Relaxed structures from a DFT study of P substituting for Ni at the coincidence interface of NiAl(110) with O-terminated α-quartz SiO2(0001)

They can include metastable forms and reference structures, such as a clean host or a free molecule. Learned potentials proposed many of the starting structures, and made any amorphous part.

A slab (Al92Ni91O96PSi40, net moment 1.6 μB), relaxed in r2SCAN with the first 54 atoms held:
320
Lattice="8.5906 0 0 0 20.2483 0 0 0 36.5" pbc="T T F"
Si 1.721 12.199 15.049
O 2.204 10.683 15.067
Si 1.805 7.101 15.336
Si 5.924 9.851 15.316
Si 1.688 17.089 15.341
Si 6.051 14.707 15.378
Si 6.151 19.43 15.353
Si 1.35 2.234 15.541
Si 5.831 4.633 15.468
O 5.475 0.411 16.125
O 1.165 8.38 16.137
O 6.087 8.532 16.229
O 5.422 11.062 16.289
O 6.557 13.489 16.318
O 2.344 15.921 16.283
O 1.01 3.581 16.354
O 2.326 6.003 16.386
O 5.229 15.69 16.383
O 0.728 17.831 16.438
O 6.41 18.176 16.367
O 6.87 3.853 16.504
Al 2.36 9.73 16.47
O 1.416 0.973 16.603
O 4.889 5.296 16.65
O 1.46 12.817 16.575
Al 8.49 4.444 17.481
Al 3.287 5 17.531
Al 5.874 12.322 17.498
Al 5.809 16.915 17.548
Al 3.006 16.685 17.829
Al 0.069 16.781 17.811
Al 0.117 0.612 17.944
Al 2.833 0.674 17.907
Al 5.644 0.659 17.853
Al 0.334 8.46 17.875
Al 0.188 12.48 17.932
Al 2.891 12.56 17.924
Ni 1.487 14.754 17.912
Al 5.774 8.43 17.958
Ni 4.417 14.513 18.017
Ni 7.367 14.653 18.017
Al 5.869 4.613 18.116
Ni 4.17 10.477 18.078
Ni 1.561 18.764 18.133
Ni 7.201 18.951 18.122
Ni 7.101 2.482 18.219
Ni 1.925 3.15 18.195
Ni 1.363 6.28 18.234
Ni 4.206 18.799 18.171
Ni 4.3 2.659 18.31
Ni 7.466 6.517 18.319
Ni 7.521 10.481 18.267
Ni 2.962 8.428 18.371
Ni 1.549 10.507 18.466
O 3.619 18.617 6.503
O 4.514 12.817 6.594
O 8.095 16.005 6.606
O 0.29 10.149 6.721
O 0.009 0.394 6.843
O 4.613 2.854 6.846
O 8.557 5.292 6.851
O 4.349 7.269 6.87
O 5.252 11.876 7.678
O 0.923 4.362 7.766
O 5.014 16.924 7.787
O 0.911 19.724 7.816
O 5.272 1.829 7.907
O 0.965 9.304 7.918
Si 7.527 16.323 8.05
Si 3.849 18.121 8.016
O 5.218 6.63 8.069
Si 4.05 12.869 8.143
Si 8.335 10.338 8.232
O 6.293 17.476 8.17
Si 8.287 0.369 8.429
Si 4.067 2.819 8.366
Si 8.297 5.2 8.441
Si 3.971 7.627 8.402
O 2.629 12.287 8.579
O 6.916 9.772 8.678
O 6.962 14.954 8.742
O 2.58 17.401 8.699
O 2.621 2.279 8.757
O 7.056 4.423 9.072
O 2.669 7.04 9.105
O 4.365 9.041 9.066
O 0.115 11.644 9.105
O 4.423 14.1 9.107
O 8.553 17.044 9.09
O 4.404 19.227 9.07
O 7.016 19.92 9.057
O 0.129 1.6 9.386
O 4.447 3.979 9.425
O 0.093 6.423 9.422
Si 5.734 9.573 9.749
Si 1.529 12.129 9.747
Si 5.807 14.618 9.795
Si 1.383 17.336 9.763
Si 5.695 19.638 9.929
Si 1.565 2.075 9.953
Si 5.846 4.386 10.131
Si 1.427 6.998 10.13
O 5.403 10.952 10.513
O 1.348 13.519 10.524
O 1.288 18.726 10.61
O 5.352 0.791 10.682
O 1.102 8.477 10.688
O 5.47 15.912 10.691
O 1.327 3.462 10.762
O 5.668 5.837 10.817
O 6.234 8.46 10.813
O 2.006 10.988 10.791
O 6.307 13.432 10.779
O 1.712 16.151 10.816
O 2.147 0.96 10.964
O 6 18.515 11.057
O 6.157 3.274 11.268
O 1.823 5.999 11.357
Si 1.654 9.667 11.636
Si 5.829 12.111 11.555
Si 1.588 14.737 11.551
Si 6.063 7.13 11.69
Si 5.788 17.074 11.746
Si 1.778 19.814 11.689
Si 5.725 1.823 11.849
Si 1.516 4.524 11.953
O 3.014 9.157 12.33
O 2.977 14.537 12.372
O 7.461 6.893 12.469
O 7.064 11.631 12.461
O 4.531 12.422 12.476
O 0.285 14.746 12.534
O 3.07 19.316 12.512
O 7.151 16.767 12.577
O 4.382 2.006 12.743
O 0.517 10.003 12.729
O 4.487 17.106 12.73
O 0.581 20.115 12.73
O 6.929 1.279 12.767
O 0.125 4.592 12.815
O 4.872 7.339 12.763
O 2.749 4.112 12.925
Si 3.886 13.626 13.338
Si 3.948 8.473 13.431
Si 8.174 15.881 13.443
Si 8.122 11.024 13.493
Si 3.876 18.369 13.533
Si 8.122 0.66 13.641
Si 8.047 5.869 13.561
Si 3.683 3.058 13.72
O 0.822 16.733 14.042
O 4.851 9.608 14.132
O 5.101 14.361 14.114
O 5.176 19.107 14.118
O 0.359 12.251 14.18
O 0.23 1.899 14.435
O 0.664 6.548 14.374
O 4.873 3.826 14.5
O 2.901 13.115 14.5
O 6.825 5.526 14.576
O 3.068 7.731 14.569
O 7.354 10.218 14.66
O 7.588 19.859 14.745
O 2.796 2.309 14.84
O 7.402 15.331 14.755
O 2.925 17.975 14.787
Ni 7.177 16.686 19.719
Ni 4.481 12.615 19.767
Ni 7.214 12.616 19.83
Ni 1.524 16.651 19.849
Ni 4.453 16.679 19.782
Ni 7.221 0.532 19.929
Al 0.121 14.619 19.904
Al 2.965 14.635 19.873
Al 5.849 14.644 19.9
Ni 1.515 0.435 19.99
Ni 4.362 0.49 19.997
Al 0.158 2.538 19.962
Ni 7.339 4.528 20.022
Ni 4.297 4.555 20.008
Al 5.811 6.529 20.037
Al 2.988 6.614 20.004
Ni 7.273 8.546 19.997
Al 5.836 10.588 19.98
Ni 1.552 12.589 20.022
Al 0.06 18.696 19.988
Al 5.802 18.741 19.993
Al 5.794 2.542 20.131
Ni 1.557 4.577 20.129
Ni 4.519 8.578 20.125
Al 2.919 18.688 20.059
Al 2.913 2.475 20.175
Al 0.158 6.572 20.215
Ni 1.477 8.595 20.244
Al 0.074 10.596 20.238
Al 3.063 10.558 20.166
Ni 1.546 14.632 21.888
Ni 7.239 14.642 21.918
Ni 4.417 14.658 21.897
Al 0.066 16.651 21.901
Al 2.976 16.653 21.907
Al 5.835 16.672 21.913
Al 0.073 0.472 22.007
Al 5.827 0.474 22.027
Ni 7.283 2.502 22.031
Ni 4.403 6.536 22.045
Al 0.078 12.636 22.017
Al 3.02 12.634 21.997
Al 5.818 12.634 21.957
Ni 1.483 18.675 22.016
Ni 4.407 18.678 21.999
Ni 7.245 18.69 22.014
Al 2.945 0.454 22.05
Ni 1.488 2.489 22.089
Ni 4.383 2.495 22.095
Al 0.115 4.526 22.107
Al 2.96 4.529 22.11
Al 5.821 4.52 22.06
Ni 7.233 6.522 22.089
Ni 1.59 6.563 22.134
Al 3.003 8.57 22.127
Al 5.86 8.559 22.104
Ni 1.577 10.612 22.127
Ni 4.455 10.595 22.112
Ni 7.194 10.623 22.105
Al 0.074 8.573 22.153
Al 0.102 14.636 23.948
Al 2.971 14.642 23.949
Ni 1.533 16.658 23.909
Ni 1.507 0.479 24.046
Ni 1.565 12.604 24.032
Ni 7.213 12.62 24.049
Al 5.817 14.652 23.963
Ni 4.406 16.682 23.974
Ni 7.232 16.664 24
Al 0.087 18.692 24.027
Al 2.947 18.692 24.009
Al 5.824 18.693 24.037
Ni 4.401 0.469 24.052
Ni 7.252 0.488 24.071
Al 0.096 2.509 24.1
Al 2.945 2.495 24.107
Al 5.836 2.491 24.095
Ni 1.553 4.537 24.147
Ni 4.388 4.505 24.12
Ni 7.256 4.53 24.109
Al 0.112 6.546 24.123
Al 2.981 6.545 24.147
Al 5.819 6.535 24.119
Ni 1.547 8.58 24.145
Ni 4.413 8.563 24.139
Al 0.091 10.602 24.08
Al 2.99 10.596 24.106
Al 5.834 10.597 24.129
Ni 4.42 12.616 24.098
Ni 7.253 8.55 24.15
Ni 7.282 14.666 25.945
Al 0.173 16.656 25.929
Al 0.092 12.625 25.995
Ni 1.543 14.613 25.973
Ni 4.352 14.678 25.962
Al 2.91 16.669 25.961
Ni 4.332 18.685 26.012
Ni 7.293 18.665 26.043
Al 5.826 0.407 26.107
Al 0.106 0.476 26.061
Al 2.949 0.472 26.05
Ni 1.53 2.502 26.149
Ni 4.39 2.471 26.11
Ni 7.267 2.492 26.115
Al 0.147 4.518 26.12
Al 5.782 4.52 26.105
Ni 7.279 6.538 26.137
Ni 4.393 6.557 26.147
Al 0.105 8.579 26.133
Al 2.967 8.578 26.145
Al 5.834 8.576 26.148
Ni 1.524 10.603 26.087
Ni 4.406 10.597 26.102
Ni 7.267 10.61 26.102
Al 3.001 12.614 26.121
Al 5.786 16.661 26.095
Ni 1.531 18.714 26.062
Al 2.985 4.522 26.201
Ni 1.526 6.543 26.182
Al 5.777 12.699 26.215
Ni 7.23 4.535 27.926
Ni 1.474 12.622 27.927
Ni 7.358 12.587 27.948
Ni 4.182 16.581 27.945
Ni 7.46 16.66 27.86
Ni 1.553 0.471 27.986
Ni 4.345 0.457 28.024
Ni 7.298 0.51 28.032
Ni 5.876 14.748 27.956
Ni 1.489 16.673 28.031
Ni 5.785 18.534 27.979
Al 5.809 2.448 28.136
Ni 1.514 8.576 28.055
Ni 7.305 8.588 28.054
Ni 4.379 8.684 28.068
Al 0.065 14.583 28.058
Al 2.974 14.569 28.078
Al 0.069 18.768 28.111
Al 2.983 2.484 28.219
Ni 1.585 4.532 28.19
Ni 4.472 4.545 28.228
Al 2.989 6.599 28.242
Al 5.809 6.662 28.185
Al 0.119 10.607 28.24
Al 2.927 10.648 28.163
Al 5.871 10.616 28.153
Al 3.016 18.675 28.168
Al 0.101 2.481 28.287
Al 0.091 6.571 28.328
Al 5.86 16.71 29.569
Al 5.855 20.004 29.704
P 8.56 4.509 29.83
Al 6.13 4.54 29.995
Al 0 16.669 29.952

A slab (Al92Ni92O96Si40, net moment 1.6 μB), relaxed in r2SCAN with the first 54 atoms held:
320
Lattice="8.5906 0 0 0 20.2483 0 0 0 36.5" pbc="T T F"
Si 1.721 12.199 15.049
O 2.204 10.683 15.067
Si 1.805 7.101 15.336
Si 5.924 9.851 15.316
Si 1.688 17.089 15.341
Si 6.051 14.707 15.378
Si 6.151 19.43 15.353
Si 1.35 2.234 15.541
Si 5.831 4.633 15.468
O 5.475 0.411 16.125
O 1.165 8.38 16.137
O 6.087 8.532 16.229
O 5.422 11.062 16.289
O 6.557 13.489 16.318
O 2.344 15.921 16.283
O 1.01 3.581 16.354
O 2.326 6.003 16.386
O 5.229 15.69 16.383
O 0.728 17.831 16.438
O 6.41 18.176 16.367
O 6.87 3.853 16.504
Al 2.36 9.73 16.47
O 1.416 0.973 16.603
O 4.889 5.296 16.65
O 1.46 12.817 16.575
Al 8.49 4.444 17.481
Al 3.287 5 17.531
Al 5.874 12.322 17.498
Al 5.809 16.915 17.548
Al 3.006 16.685 17.829
Al 0.069 16.781 17.811
Al 0.117 0.612 17.944
Al 2.833 0.674 17.907
Al 5.644 0.659 17.853
Al 0.334 8.46 17.875
Al 0.188 12.48 17.932
Al 2.891 12.56 17.924
Ni 1.487 14.754 17.912
Al 5.774 8.43 17.958
Ni 4.417 14.513 18.017
Ni 7.367 14.653 18.017
Al 5.869 4.613 18.116
Ni 4.17 10.477 18.078
Ni 1.561 18.764 18.133
Ni 7.201 18.951 18.122
Ni 7.101 2.482 18.219
Ni 1.925 3.15 18.195
Ni 1.363 6.28 18.234
Ni 4.206 18.799 18.171
Ni 4.3 2.659 18.31
Ni 7.466 6.517 18.319
Ni 7.521 10.481 18.267
Ni 2.962 8.428 18.371
Ni 1.549 10.507 18.466
O 3.619 18.62 6.503
O 4.515 12.816 6.594
O 8.094 16.004 6.605
O 0.291 10.149 6.721
O 0.007 0.395 6.843
O 4.614 2.853 6.846
O 8.558 5.291 6.851
O 4.349 7.269 6.87
O 5.252 11.876 7.678
O 0.923 4.362 7.767
O 5.014 16.926 7.783
O 0.909 19.725 7.814
O 5.273 1.829 7.908
O 0.966 9.304 7.918
Si 7.527 16.324 8.048
Si 3.849 18.123 8.015
O 5.218 6.629 8.07
Si 4.05 12.869 8.143
Si 8.336 10.337 8.232
O 6.293 17.477 8.166
Si 8.287 0.37 8.429
Si 4.067 2.819 8.367
Si 8.297 5.2 8.441
Si 3.971 7.626 8.402
O 2.629 12.286 8.579
O 6.917 9.771 8.678
O 6.961 14.956 8.742
O 2.582 17.401 8.698
O 2.621 2.278 8.758
O 7.056 4.423 9.072
O 2.669 7.04 9.105
O 4.366 9.04 9.065
O 0.115 11.644 9.105
O 4.423 14.099 9.107
O 8.554 17.044 9.088
O 4.403 19.228 9.07
O 7.015 19.921 9.058
O 0.129 1.601 9.385
O 4.447 3.979 9.425
O 0.093 6.423 9.422
Si 5.735 9.573 9.749
Si 1.529 12.128 9.747
Si 5.807 14.618 9.795
Si 1.383 17.335 9.762
Si 5.694 19.638 9.929
Si 1.565 2.075 9.953
Si 5.846 4.386 10.131
Si 1.427 6.998 10.13
O 5.404 10.953 10.513
O 1.348 13.519 10.524
O 1.288 18.726 10.609
O 5.351 0.792 10.683
O 1.102 8.477 10.688
O 5.47 15.912 10.691
O 1.327 3.462 10.762
O 5.669 5.838 10.816
O 6.234 8.46 10.813
O 2.006 10.987 10.791
O 6.308 13.432 10.779
O 1.712 16.15 10.816
O 2.146 0.96 10.965
O 5.999 18.515 11.057
O 6.157 3.274 11.268
O 1.823 5.999 11.357
Si 1.655 9.667 11.636
Si 5.829 12.111 11.555
Si 1.589 14.737 11.551
Si 6.063 7.13 11.69
Si 5.788 17.074 11.747
Si 1.778 19.813 11.689
Si 5.726 1.823 11.85
Si 1.516 4.524 11.953
O 3.014 9.157 12.33
O 2.978 14.537 12.372
O 7.461 6.893 12.469
O 7.064 11.632 12.46
O 4.531 12.422 12.475
O 0.285 14.746 12.534
O 3.071 19.314 12.511
O 7.151 16.767 12.576
O 4.382 2.005 12.744
O 0.517 10.003 12.728
O 4.488 17.105 12.731
O 0.581 20.114 12.731
O 6.93 1.279 12.765
O 0.125 4.592 12.815
O 4.872 7.339 12.763
O 2.749 4.112 12.925
Si 3.886 13.626 13.338
Si 3.948 8.473 13.431
Si 8.174 15.881 13.443
Si 8.122 11.024 13.493
Si 3.876 18.368 13.533
Si 8.122 0.66 13.641
Si 8.047 5.869 13.561
Si 3.683 3.058 13.72
O 0.822 16.733 14.042
O 4.851 9.608 14.132
O 5.101 14.36 14.114
O 5.176 19.108 14.118
O 0.358 12.251 14.18
O 0.23 1.899 14.435
O 0.664 6.548 14.374
O 4.873 3.827 14.5
O 2.901 13.115 14.499
O 6.825 5.526 14.576
O 3.068 7.731 14.569
O 7.354 10.218 14.66
O 7.587 19.859 14.745
O 2.796 2.309 14.84
O 7.402 15.331 14.755
O 2.925 17.975 14.787
Ni 7.177 16.69 19.72
Ni 4.483 12.617 19.764
Ni 7.214 12.614 19.833
Ni 1.525 16.652 19.849
Ni 4.454 16.678 19.779
Ni 7.221 0.532 19.929
Al 0.12 14.621 19.905
Al 2.965 14.636 19.872
Al 5.852 14.645 19.901
Ni 1.516 0.435 19.989
Ni 4.361 0.492 19.999
Al 0.157 2.538 19.963
Ni 7.341 4.529 20.019
Ni 4.299 4.554 20.009
Al 5.813 6.529 20.037
Al 2.989 6.612 20.003
Ni 7.273 8.548 19.998
Al 5.834 10.588 19.98
Ni 1.552 12.592 20.021
Al 0.061 18.698 19.987
Al 5.801 18.742 19.993
Al 5.796 2.542 20.131
Ni 1.554 4.578 20.131
Ni 4.518 8.578 20.125
Al 2.92 18.689 20.059
Al 2.913 2.476 20.176
Al 0.157 6.573 20.215
Ni 1.479 8.596 20.245
Al 0.076 10.596 20.238
Al 3.064 10.56 20.168
Ni 1.547 14.633 21.89
Ni 7.238 14.642 21.925
Ni 4.417 14.659 21.894
Al 0.066 16.652 21.899
Al 2.978 16.654 21.906
Al 5.834 16.672 21.912
Al 0.076 0.472 22.007
Al 5.825 0.475 22.027
Ni 7.282 2.5 22.035
Ni 4.406 6.537 22.041
Al 0.079 12.637 22.016
Al 3.021 12.634 21.996
Al 5.816 12.635 21.957
Ni 1.486 18.676 22.015
Ni 4.405 18.68 22.002
Ni 7.244 18.691 22.014
Al 2.946 0.457 22.054
Ni 1.486 2.491 22.089
Ni 4.387 2.496 22.093
Al 0.11 4.527 22.106
Al 2.962 4.53 22.106
Al 5.827 4.521 22.06
Ni 7.235 6.526 22.093
Ni 1.588 6.564 22.134
Al 3.004 8.569 22.131
Al 5.859 8.56 22.104
Ni 1.58 10.612 22.129
Ni 4.453 10.594 22.117
Ni 7.194 10.625 22.102
Al 0.076 8.575 22.154
Al 0.103 14.638 23.949
Al 2.972 14.644 23.948
Ni 1.534 16.66 23.904
Ni 1.567 12.607 24.03
Ni 7.212 12.625 24.046
Al 5.815 14.654 23.964
Ni 4.405 16.686 23.976
Ni 7.232 16.665 23.997
Al 0.091 18.694 24.025
Al 2.947 18.698 24.011
Al 5.822 18.694 24.038
Ni 1.506 0.487 24.052
Ni 4.407 0.477 24.063
Ni 7.249 0.475 24.061
Al 0.09 2.509 24.105
Al 2.949 2.498 24.1
Al 5.84 2.491 24.102
Ni 1.548 4.54 24.131
Ni 4.396 4.506 24.104
Ni 7.256 4.531 24.122
Al 0.105 6.549 24.13
Al 2.985 6.546 24.137
Al 5.824 6.539 24.123
Ni 4.417 8.561 24.149
Ni 7.253 8.568 24.142
Al 0.093 10.605 24.081
Al 2.99 10.595 24.11
Al 5.834 10.601 24.13
Ni 4.42 12.616 24.101
Ni 1.545 8.576 24.154
Ni 7.282 14.671 25.947
Al 0.175 16.658 25.926
Al 0.092 12.629 25.993
Ni 1.544 14.617 25.972
Ni 4.351 14.681 25.962
Al 2.91 16.673 25.962
Ni 4.33 18.691 26.014
Ni 7.296 18.663 26.034
Al 5.833 0.41 26.118
Al 0.105 0.487 26.063
Al 2.944 0.478 26.054
Ni 1.538 2.514 26.135
Ni 4.388 2.473 26.116
Ni 7.265 2.502 26.137
Al 0.136 4.522 26.118
Al 5.784 4.524 26.107
Ni 4.389 6.565 26.144
Al 0.104 8.575 26.143
Ni 1.522 10.606 26.086
Ni 4.408 10.598 26.106
Ni 7.267 10.616 26.097
Al 3 12.616 26.122
Al 5.785 16.666 26.094
Ni 1.529 18.717 26.061
Al 2.998 4.524 26.163
Ni 1.537 6.541 26.168
Ni 7.276 6.534 26.16
Al 2.965 8.58 26.152
Al 5.841 8.576 26.153
Al 5.779 12.703 26.217
Ni 1.473 12.624 27.928
Ni 7.36 12.587 27.946
Ni 4.183 16.589 27.947
Ni 7.461 16.669 27.855
Ni 1.554 0.48 27.994
Ni 4.332 0.47 28.027
Ni 7.314 0.532 28.036
Ni 7.215 4.538 27.965
Ni 5.877 14.755 27.956
Ni 1.488 16.682 28.03
Ni 5.788 18.547 27.975
Ni 1.582 4.536 28.09
Ni 1.521 8.577 28.066
Ni 7.305 8.578 28.062
Ni 4.376 8.684 28.071
Al 0.064 14.588 28.058
Al 2.971 14.576 28.078
Al 0.066 18.779 28.108
Al 2.97 2.509 28.245
Al 5.8 2.453 28.153
Ni 4.469 4.55 28.203
Al 5.797 6.664 28.196
Al 0.117 10.603 28.237
Al 2.926 10.65 28.162
Al 5.877 10.61 28.155
Al 3.014 18.682 28.168
Al 0.124 2.522 28.289
Al 0.111 6.545 28.324
Al 2.981 6.582 28.266
Al 5.864 16.723 29.567
Al 5.853 20.022 29.693
Ni 8.505 4.529 29.871
Al 6.128 4.553 30.016
Al 8.59 16.677 29.951

A slab (Al92Ni91O96PSi40, net moment 1.9 μB), relaxed in r2SCAN with the first 54 atoms held:
320
Lattice="8.5906 0 0 0 20.2483 0 0 0 36.5" pbc="T T F"
Si 1.721 12.199 15.049
O 2.204 10.683 15.067
Si 1.805 7.101 15.336
Si 5.924 9.851 15.316
Si 1.688 17.089 15.341
Si 6.051 14.707 15.378
Si 6.151 19.43 15.353
Si 1.35 2.234 15.541
Si 5.831 4.633 15.468
O 5.475 0.411 16.125
O 1.165 8.38 16.137
O 6.087 8.532 16.229
O 5.422 11.062 16.289
O 6.557 13.489 16.318
O 2.344 15.921 16.283
O 1.01 3.581 16.354
O 2.326 6.003 16.386
O 5.229 15.69 16.383
O 0.728 17.831 16.438
O 6.41 18.176 16.367
O 6.87 3.853 16.504
Al 2.36 9.73 16.47
O 1.416 0.973 16.603
O 4.889 5.296 16.65
O 1.46 12.817 16.575
Al 8.49 4.444 17.481
Al 3.287 5 17.531
Al 5.874 12.322 17.498
Al 5.809 16.915 17.548
Al 3.006 16.685 17.829
Al 0.069 16.781 17.811
Al 0.117 0.612 17.944
Al 2.833 0.674 17.907
Al 5.644 0.659 17.853
Al 0.334 8.46 17.875
Al 0.188 12.48 17.932
Al 2.891 12.56 17.924
Ni 1.487 14.754 17.912
Al 5.774 8.43 17.958
Ni 4.417 14.513 18.017
Ni 7.367 14.653 18.017
Al 5.869 4.613 18.116
Ni 4.17 10.477 18.078
Ni 1.561 18.764 18.133
Ni 7.201 18.951 18.122
Ni 7.101 2.482 18.219
Ni 1.925 3.15 18.195
Ni 1.363 6.28 18.234
Ni 4.206 18.799 18.171
Ni 4.3 2.659 18.31
Ni 7.466 6.517 18.319
Ni 7.521 10.481 18.267
Ni 2.962 8.428 18.371
Ni 1.549 10.507 18.466
O 3.619 18.617 6.503
O 4.514 12.817 6.594
O 8.093 16.003 6.606
O 0.29 10.148 6.721
O 0.008 0.393 6.843
O 4.614 2.854 6.846
O 8.557 5.291 6.85
O 4.348 7.27 6.87
O 5.251 11.876 7.678
O 0.923 4.362 7.766
O 5.014 16.924 7.787
O 0.911 19.724 7.816
O 5.273 1.829 7.908
O 0.965 9.303 7.918
Si 7.527 16.322 8.05
Si 3.85 18.122 8.016
O 5.217 6.63 8.068
Si 4.05 12.87 8.143
Si 8.335 10.337 8.232
O 6.293 17.475 8.17
Si 8.287 0.368 8.43
Si 4.067 2.819 8.366
Si 8.297 5.2 8.441
Si 3.971 7.627 8.402
O 2.628 12.287 8.579
O 6.916 9.771 8.678
O 6.962 14.954 8.744
O 2.581 17.402 8.699
O 2.621 2.279 8.757
O 7.056 4.423 9.072
O 2.669 7.04 9.105
O 4.365 9.04 9.066
O 0.115 11.643 9.105
O 4.423 14.099 9.107
O 8.554 17.044 9.089
O 4.404 19.228 9.07
O 7.016 19.918 9.059
O 0.129 1.6 9.385
O 4.447 3.979 9.425
O 0.093 6.423 9.422
Si 5.734 9.573 9.749
Si 1.529 12.128 9.747
Si 5.807 14.618 9.796
Si 1.383 17.335 9.763
Si 5.695 19.638 9.929
Si 1.565 2.074 9.953
Si 5.846 4.386 10.131
Si 1.427 6.998 10.13
O 5.404 10.953 10.513
O 1.347 13.518 10.524
O 1.288 18.725 10.611
O 5.352 0.792 10.682
O 1.102 8.476 10.688
O 5.469 15.914 10.69
O 1.327 3.461 10.762
O 5.668 5.838 10.816
O 6.234 8.461 10.814
O 2.007 10.986 10.79
O 6.306 13.433 10.781
O 1.713 16.149 10.815
O 2.147 0.959 10.963
O 5.999 18.516 11.058
O 6.157 3.275 11.268
O 1.823 5.999 11.357
Si 1.655 9.666 11.635
Si 5.829 12.111 11.556
Si 1.589 14.736 11.551
Si 6.063 7.13 11.69
Si 5.787 17.074 11.747
Si 1.778 19.813 11.689
Si 5.725 1.824 11.849
Si 1.515 4.524 11.953
O 3.014 9.156 12.33
O 2.978 14.536 12.371
O 7.461 6.892 12.469
O 7.064 11.631 12.46
O 4.531 12.421 12.477
O 0.285 14.746 12.535
O 3.07 19.315 12.512
O 7.15 16.767 12.576
O 4.382 2.006 12.743
O 0.518 10.003 12.728
O 4.487 17.105 12.731
O 0.581 20.116 12.73
O 6.929 1.28 12.766
O 0.125 4.592 12.815
O 4.872 7.339 12.763
O 2.749 4.112 12.925
Si 3.886 13.626 13.338
Si 3.948 8.473 13.431
Si 8.174 15.881 13.443
Si 8.122 11.023 13.493
Si 3.876 18.369 13.533
Si 8.121 0.66 13.641
Si 8.047 5.868 13.562
Si 3.683 3.058 13.72
O 0.822 16.733 14.042
O 4.851 9.607 14.132
O 5.102 14.36 14.113
O 5.176 19.107 14.118
O 0.359 12.251 14.18
O 0.23 1.899 14.435
O 0.664 6.548 14.374
O 4.873 3.827 14.5
O 2.901 13.115 14.5
O 6.825 5.527 14.576
O 3.068 7.731 14.569
O 7.354 10.218 14.66
O 7.588 19.859 14.744
O 2.796 2.309 14.84
O 7.402 15.331 14.755
O 2.925 17.975 14.787
Ni 7.179 16.69 19.726
Ni 4.48 12.614 19.771
Ni 7.213 12.616 19.827
Ni 4.453 16.68 19.784
Ni 7.222 0.532 19.923
Al 0.12 14.624 19.907
Al 2.968 14.638 19.878
Al 5.849 14.646 19.909
Ni 1.526 16.65 19.854
Ni 1.518 0.44 19.98
Ni 4.358 0.493 19.988
Al 0.157 2.542 19.959
Ni 7.334 4.529 20.03
Ni 4.302 4.556 20.021
Al 5.811 6.53 20.04
Al 2.989 6.612 20.008
Ni 7.272 8.549 19.994
Al 5.837 10.589 19.978
Ni 1.553 12.594 20.017
Al 0.065 18.697 19.984
Al 5.801 18.741 19.99
Al 5.795 2.546 20.129
Ni 1.556 4.577 20.142
Ni 4.519 8.582 20.125
Al 2.918 18.687 20.056
Al 2.915 2.483 20.176
Al 0.155 6.569 20.218
Ni 1.476 8.592 20.245
Al 0.077 10.597 20.236
Al 3.058 10.557 20.165
Ni 1.548 14.636 21.896
Ni 4.41 14.663 21.915
Ni 7.25 14.652 21.93
Al 0.082 16.656 21.915
Al 2.967 16.656 21.925
Al 5.834 16.677 21.919
Al 0.08 0.477 21.991
Al 2.942 0.464 22.038
Al 5.825 0.477 22.01
Ni 7.282 2.498 22.031
Al 0.083 12.644 22.011
Al 3.015 12.636 21.991
Al 5.822 12.64 21.951
Ni 1.488 18.682 22.015
Ni 4.397 18.683 21.991
Ni 7.256 18.697 22.002
Ni 1.482 2.506 22.082
Ni 4.389 2.498 22.093
Al 0.1 4.531 22.116
Al 2.966 4.535 22.125
Al 5.826 4.521 22.076
Ni 4.408 6.544 22.054
Ni 7.228 6.522 22.095
Ni 1.586 6.561 22.139
Al 2.997 8.571 22.129
Al 5.865 8.562 22.101
Ni 1.568 10.609 22.132
Ni 4.454 10.595 22.096
Ni 7.205 10.623 22.103
Al 0.073 8.572 22.154
Ni 1.505 0.508 24.029
Ni 4.397 0.487 24.026
Ni 7.262 0.484 24.029
Ni 1.564 12.619 24.026
Ni 7.231 12.638 24.027
Al 0.107 14.649 23.97
Al 2.982 14.654 23.982
Al 5.819 14.667 23.956
Ni 1.538 16.657 23.979
Ni 4.388 16.694 23.989
Ni 7.261 16.675 23.997
Al 0.117 18.694 24.022
Al 2.928 18.698 24.002
Al 5.827 18.711 24
Al 0.086 2.522 24.099
Al 2.95 2.511 24.089
Al 5.839 2.494 24.097
Ni 4.414 4.503 24.144
Ni 1.527 4.555 24.148
Al 2.995 6.547 24.148
Al 5.818 6.541 24.141
Al 0.096 6.554 24.127
Ni 4.417 8.567 24.125
Ni 7.256 8.577 24.148
Al 0.096 10.607 24.096
Al 2.983 10.601 24.102
Al 5.831 10.6 24.109
Ni 4.404 12.627 24.06
Ni 7.249 4.533 24.165
Ni 1.536 8.579 24.158
Ni 4.309 18.742 25.939
Al 2.927 0.482 26.03
Al 0.093 12.641 26.001
Ni 1.556 14.642 25.982
Ni 4.449 14.67 26.043
Ni 7.216 14.676 25.989
Al 0.131 16.656 26.025
Al 5.801 16.762 25.998
Ni 7.329 18.705 25.969
Al 5.83 0.425 26.078
Al 0.124 0.476 26.051
Ni 1.529 2.51 26.093
Ni 4.39 2.479 26.115
Ni 7.26 2.495 26.114
Al 2.968 4.517 26.15
Ni 1.556 6.559 26.126
Ni 7.244 6.555 26.138
Al 2.979 8.581 26.136
Al 5.815 8.578 26.14
Ni 1.523 10.602 26.102
Ni 4.394 10.597 26.09
Ni 7.261 10.616 26.106
Al 2.998 12.627 26.116
Al 5.79 12.61 26.083
Al 2.984 16.657 26.073
Ni 1.548 18.667 26.109
Al 0.103 4.546 26.187
Al 5.817 4.519 26.187
Ni 4.394 6.55 26.208
Al 0.1 8.553 26.179
Ni 1.469 12.625 27.931
Ni 7.255 12.679 27.94
P 5.925 14.538 27.904
Ni 5.782 18.579 27.857
Ni 1.568 0.408 27.992
Ni 4.32 0.467 27.982
Ni 7.302 0.491 27.99
Ni 7.216 16.459 27.952
Ni 1.561 4.464 28.071
Ni 0.113 6.459 28.11
Ni 1.558 8.628 28.089
Ni 4.373 8.648 28.071
Ni 7.246 8.644 28.089
Al 5.832 10.622 28.144
Al 0.153 14.59 28.09
Al 2.897 14.595 28.097
Ni 4.561 16.332 28.096
Ni 1.495 16.701 28.094
Al 3.138 18.58 28.142
Al 8.585 18.712 28.09
Al 0.125 2.449 28.216
Al 5.815 2.434 28.167
Al 2.957 2.469 28.232
Ni 7.252 4.469 28.154
Ni 4.357 4.561 28.166
Al 5.903 6.638 28.226
Al 0.085 10.668 28.205
Al 2.943 10.663 28.166
Al 2.865 6.573 28.271
Al 5.816 20.039 29.667
Al 0.096 7.986 29.797
Al 0.005 16.698 29.94
Al 6.023 17.363 29.865
Al 5.821 4.527 29.992
